Relaxed structures from a DFT study of Cl on As's site in GaAlAs2 (P-4m2)

They can include metastable forms and reference structures, such as a clean host or a free molecule. Learned potentials proposed many of the starting structures, and made any amorphous part.

A periodic cell (Al12As23ClGa12), relaxed in DD-RSH-CAM:
48
Lattice="-4.0142 -8.0284 -5.6691 4.0142 -8.0284 5.6691 -8.0284 4.0142 5.6691" pbc="T T T"
Cl -4.011 -5.993 -3.229
Al -2.077 -9.978 -2.915
Al -6.205 -6.011 -2.527
Al -1.824 -5.994 -2.487
As -2.05 -12.042 -1.587
As -6.065 -8.095 -1.334
As -1.958 -8.109 -1.35
As -6.078 -3.93 -1.32
As -1.974 -3.894 -1.331
Ga -4 -8.025 0.021
Ga -8.116 -3.99 0.044
Ga -4.021 -3.984 0.047
Ga 0.041 -8.214 0.058
Ga 0.03 -3.814 0.063
As 0.037 -10.403 1.296
As -0.044 -6.022 1.302
As -0.013 -1.635 1.306
As -3.929 -10.062 1.37
As -8.057 -6.019 1.421
As -4.009 -6.014 1.428
As -8.13 -1.973 1.45
As -4.045 -1.984 1.469
Al -5.93 -10.051 2.74
Al 1.905 -6.047 2.74
Al -1.913 -10.082 2.772
Al -6.034 -6.011 2.805
Al -1.977 -6.029 2.811
Al -1.96 -1.964 2.783
Al -6.082 -2 2.857
As -5.982 -8.05 4.133
As 1.947 -8.069 4.102
As -5.995 -12.039 4.15
As -1.972 -8.063 4.195
As -6.027 -4.031 4.234
As -1.964 -3.997 4.183
As -6.035 0.024 4.24
Ga -8.066 -11.443 5.364
Ga -8.046 -8.629 5.368
Ga 0.029 -8.059 5.638
Ga -4.01 -8.036 5.604
Ga -3.98 -4.005 5.614
Ga 0.053 -4.021 5.606
Ga -4.068 -0.04 5.723
As -3.965 -6.032 7.027
As 0.099 -6.03 7.061
As -4.022 -2.053 7.115
Al -6.02 -6.081 8.388
Al -1.959 -6.034 8.449

A periodic cell (Al12As23ClGa12, charge -1, net moment 1 μB), relaxed in DD-RSH-CAM:
48
Lattice="-4.0142 -8.0284 -5.6691 4.0142 -8.0284 5.6691 -8.0284 4.0142 5.6691" pbc="T T T"
Cl -3.996 -5.806 -3.199
Al -6.191 -5.998 -2.568
Al -1.801 -5.973 -2.517
As -2.016 -12.026 -1.62
As -6.026 -8.096 -1.395
As -1.937 -8.105 -1.405
As -1.921 -3.87 -1.364
As -6.08 -3.914 -1.345
Ga -3.931 -12.042 -0.104
Ga -3.967 -8.017 -0.02
Ga -8.124 -3.983 0.007
Ga -3.987 -3.964 -0.015
Ga 0.042 -3.888 0.089
As 0.042 -10.422 1.275
As -3.923 -10.056 1.341
As 0.001 -6.097 1.278
As -0.006 -1.718 1.257
As -8.047 -6.02 1.388
As -3.97 -5.987 1.37
As -8.121 -1.954 1.406
As -4.025 -1.981 1.433
Al -1.894 -10.068 2.741
Al -5.925 -10.042 2.724
Al -10.116 -5.979 2.714
Al -5.997 -5.977 2.746
Al -1.931 -1.998 2.74
Al -1.944 -6.036 2.772
Al -6.07 -1.987 2.817
As -6.012 -12.027 4.13
As 2.03 -8.055 4.089
As -5.97 -8.005 4.073
As -1.953 -8.055 4.18
As -6.013 -4.016 4.204
As -1.959 -4.009 4.164
As -6.044 0.034 4.206
Ga -8.015 -8.677 5.346
Ga -8.033 -11.454 5.521
Ga 0.089 -8.06 5.584
Ga -4.01 -8.013 5.559
Ga -3.969 -4.005 5.596
Ga -7.977 -4.247 5.708
Ga -4.048 -0.026 5.658
As -3.963 -6.031 7.01
As 0.114 -6.032 7.019
As -4.002 -2.027 7.066
Al -6.025 -6.044 8.367
Al -1.945 -6.006 8.427
Al -6.086 -2.038 8.397

A periodic cell (Al12As23ClGa12, charge -2), relaxed in DD-RSH-CAM:
48
Lattice="-4.0142 -8.0284 -5.6691 4.0142 -8.0284 5.6691 -8.0284 4.0142 5.6691" pbc="T T T"
Cl -4.525 -6.781 -3.901
Al -1.981 -10.058 -2.703
Al -6.261 -6.132 -2.685
As -2.042 -7.815 -1.653
As -5.983 -4.025 -1.471
As -2.026 -3.99 -1.534
As -6.116 -8.106 -1.294
As -1.728 -12.057 -1.235
Ga -3.947 -7.981 -0.088
Ga -0.078 -7.989 -0.103
Ga -3.885 -12.056 -0.029
Ga -0.038 -4.067 -0.006
Ga -8.001 -3.97 -0.021
Ga -3.961 -3.994 -0.045
As -3.949 -9.998 1.345
As 0.035 -9.982 1.358
As 0.033 -6.058 1.422
As -8.055 -5.982 1.436
As -3.977 -5.988 1.392
As -8.032 -1.951 1.389
As -4.004 -2.006 1.42
As 0.032 -2.105 1.531
Al -10.312 -1.69 2.369
Al -5.945 -9.952 2.776
Al -1.951 -10.036 2.768
Al -1.971 -6.018 2.821
Al -6.002 -5.944 2.78
Al -6.024 -1.957 2.819
Al 2.001 -9.889 2.875
Al 2.014 -5.94 2.914
Al -1.999 -2.023 2.863
As -5.949 -7.943 4.138
As -1.95 -8.039 4.204
As -6.022 -3.962 4.21
As -5.975 -11.841 4.268
As 1.98 -7.911 4.313
As -1.96 -4.03 4.256
As -6.031 0.023 4.251
Ga -8.01 2.851 4.88
Ga -3.962 -7.995 5.582
Ga 0.001 -7.99 5.709
Ga -4.001 -4.021 5.65
Ga -4.091 -0.035 5.776
Ga -7.495 -8.209 6.079
As -4.041 -6.006 7.07
As -0.13 -5.995 7.145
As -4.023 -2.052 7.152
Al -2.151 -5.904 8.632

A periodic cell (Al12As23ClGa12, charge +1, net moment 1 μB), relaxed in DD-RSH-CAM:
48
Lattice="-4.0142 -8.0284 -5.6691 4.0142 -8.0284 5.6691 -8.0284 4.0142 5.6691" pbc="T T T"
Cl -4.035 -6.295 -3.785
Al -6.115 -6.043 -2.676
Al -1.931 -6.031 -2.695
As -2.016 -12.011 -1.475
As -6.032 -8.068 -1.375
As -2 -8.054 -1.388
As -6.004 -3.978 -1.423
As -2.016 -3.964 -1.44
Ga -3.993 -12.003 -0.024
Ga -4.01 -8.023 0.036
Ga -8.02 -4.018 0.013
Ga -4.001 -3.996 0.012
As -3.998 -10.034 1.436
As 0.013 -10.042 1.402
As -8.022 -6.018 1.414
As -3.999 -5.996 1.415
As -0.006 -6.013 1.408
As -8.096 -1.986 1.398
As -4.048 -2.003 1.44
As -0.011 -1.999 1.441
Al -6.025 -9.995 2.796
Al -1.982 -10.012 2.82
Al -10.016 -5.996 2.816
Al -6.007 -5.985 2.809
Al -2.001 -6.008 2.832
Al -6.074 -1.991 2.83
Al -2.04 -2.002 2.836
As -5.973 -12.014 4.194
As -5.979 -7.994 4.173
As -1.99 -8.017 4.235
As 1.949 -8.002 4.193
As -6.025 -3.995 4.225
As -1.997 -4.004 4.232
As -6.031 0.024 4.219
Ga -7.998 -7.977 5.568
Ga -4.013 -8 5.638
Ga -4.011 -4.004 5.641
Ga -0.01 -8.04 5.688
Ga -8.006 -4.015 5.681
Ga -8.024 0 5.662
Ga -4.046 -0.004 5.678
As -3.978 -6.007 7.071
As 0.073 -5.999 7.061
As -4.023 -2.012 7.08
Al -6.003 -6.009 8.443
Al -1.958 -6.014 8.462
Al -6.022 -1.964 8.47
Ga -4.022 -4.332 11.065

A periodic cell (Al12As23ClGa12, charge -4), relaxed in DD-RSH-CAM:
48
Lattice="-4.0142 -8.0284 -5.6691 4.0142 -8.0284 5.6691 -8.0284 4.0142 5.6691" pbc="T T T"
Ga -3.744 -7.862 -5.142
Al -2.957 -6.304 -3.118
Al -2.021 -10.195 -2.788
Al -5.587 -6.195 -2.689
As -2.057 -4.179 -1.604
As -2.1 -8.081 -1.541
As -1.994 -12.225 -1.426
As -5.999 -4.064 -1.424
As -6.09 -8.193 -1.327
Ga -0.096 -7.949 -0.058
Ga -0.132 -4.058 -0.065
Ga -3.94 -3.991 -0.072
Ga -4.007 -8.125 0.005
Ga -8.02 -3.959 -0.022
Cl 0.549 -12.846 1
As -3.976 -6.02 1.344
As -3.971 -10.134 1.443
As -8.056 -6.038 1.388
As -0.024 -6.006 1.428
As -0.032 -2.14 1.426
As 0.051 -9.839 1.513
As -8.264 -2.068 1.541
As -4.015 -2.051 1.46
Al -5.989 -10.102 2.825
Al -2.024 -6.1 2.849
Al -5.995 -6.003 2.752
Al -6.121 -2.016 2.76
Al -1.949 -10.063 2.878
Al 1.966 -6.184 2.9
Al -1.992 -2.127 2.88
Al 2.032 -10.012 2.958
As -5.823 -8.029 4.056
As -6.051 -3.994 4.212
As -6.074 -0.034 4.226
As -6.035 -12.067 4.254
As -1.963 -8.071 4.324
As -1.999 -4.127 4.307
As 2.236 -8.054 4.449
Ga -7.97 -6.8 4.801
Ga -4.012 -8.129 5.734
Ga 0.126 -8.049 5.704
Ga -4.047 -4.074 5.686
Ga 0.084 -4.146 5.714
Ga -4.086 -0.077 5.712
As -3.999 -6.066 7.14
As -4.056 -2.083 7.145
As 0.231 -6.106 7.23
Al -1.906 -6.024 8.505

A periodic cell (Al12As23ClGa12, charge -3, net moment 1 μB), relaxed in DD-RSH-CAM:
48
Lattice="-4.0142 -8.0284 -5.6691 4.0142 -8.0284 5.6691 -8.0284 4.0142 5.6691" pbc="T T T"
Cl -4.867 -6.828 -4.141
Al -1.98 -10.066 -2.689
Al -6.333 -6.128 -2.721
As -2.019 -7.836 -1.637
As -5.965 -4.039 -1.475
As -1.923 -3.995 -1.513
As -6.1 -8.082 -1.292
As -1.757 -12.068 -1.25
Ga -0.082 -8.07 -0.071
Ga -3.929 -7.974 -0.084
Ga -3.904 -3.981 -0.083
Ga -3.904 -12.055 -0.031
Ga 0 -4.078 0.045
Ga -7.967 -3.934 0.007
Ga -8.083 -8.051 0.127
As 0.019 -10.095 1.336
As -3.941 -9.994 1.348
As 0.044 -6.103 1.424
As -3.966 -5.965 1.378
As -3.963 -2 1.411
As -7.973 -1.92 1.424
As -8.039 -5.969 1.46
As 0.054 -2.096 1.528
Al -10.266 -1.743 2.429
Al -1.935 -10.043 2.771
Al -5.917 -9.932 2.805
Al 1.954 -9.942 2.839
Al -1.964 -6.023 2.818
Al -5.976 -5.946 2.796
Al -5.974 -1.95 2.827
Al 2.011 -5.95 2.919
Al -1.971 -2.001 2.858
As -1.945 -8.042 4.212
As -5.978 -7.929 4.159
As -6.026 -3.958 4.223
As -1.973 -4.021 4.245
As -5.963 -11.794 4.328
As 1.95 -7.96 4.265
As -6.012 0.023 4.272
Ga -8.028 2.859 4.886
Ga -3.973 -7.991 5.577
Ga 0.003 -7.959 5.729
Ga -4.004 -4.006 5.651
Ga -7.593 -8.414 6.076
As -4.068 -6.001 7.059
As -0.251 -5.96 7.169
As -4.004 -2.043 7.175
Al -2.249 -5.874 8.704
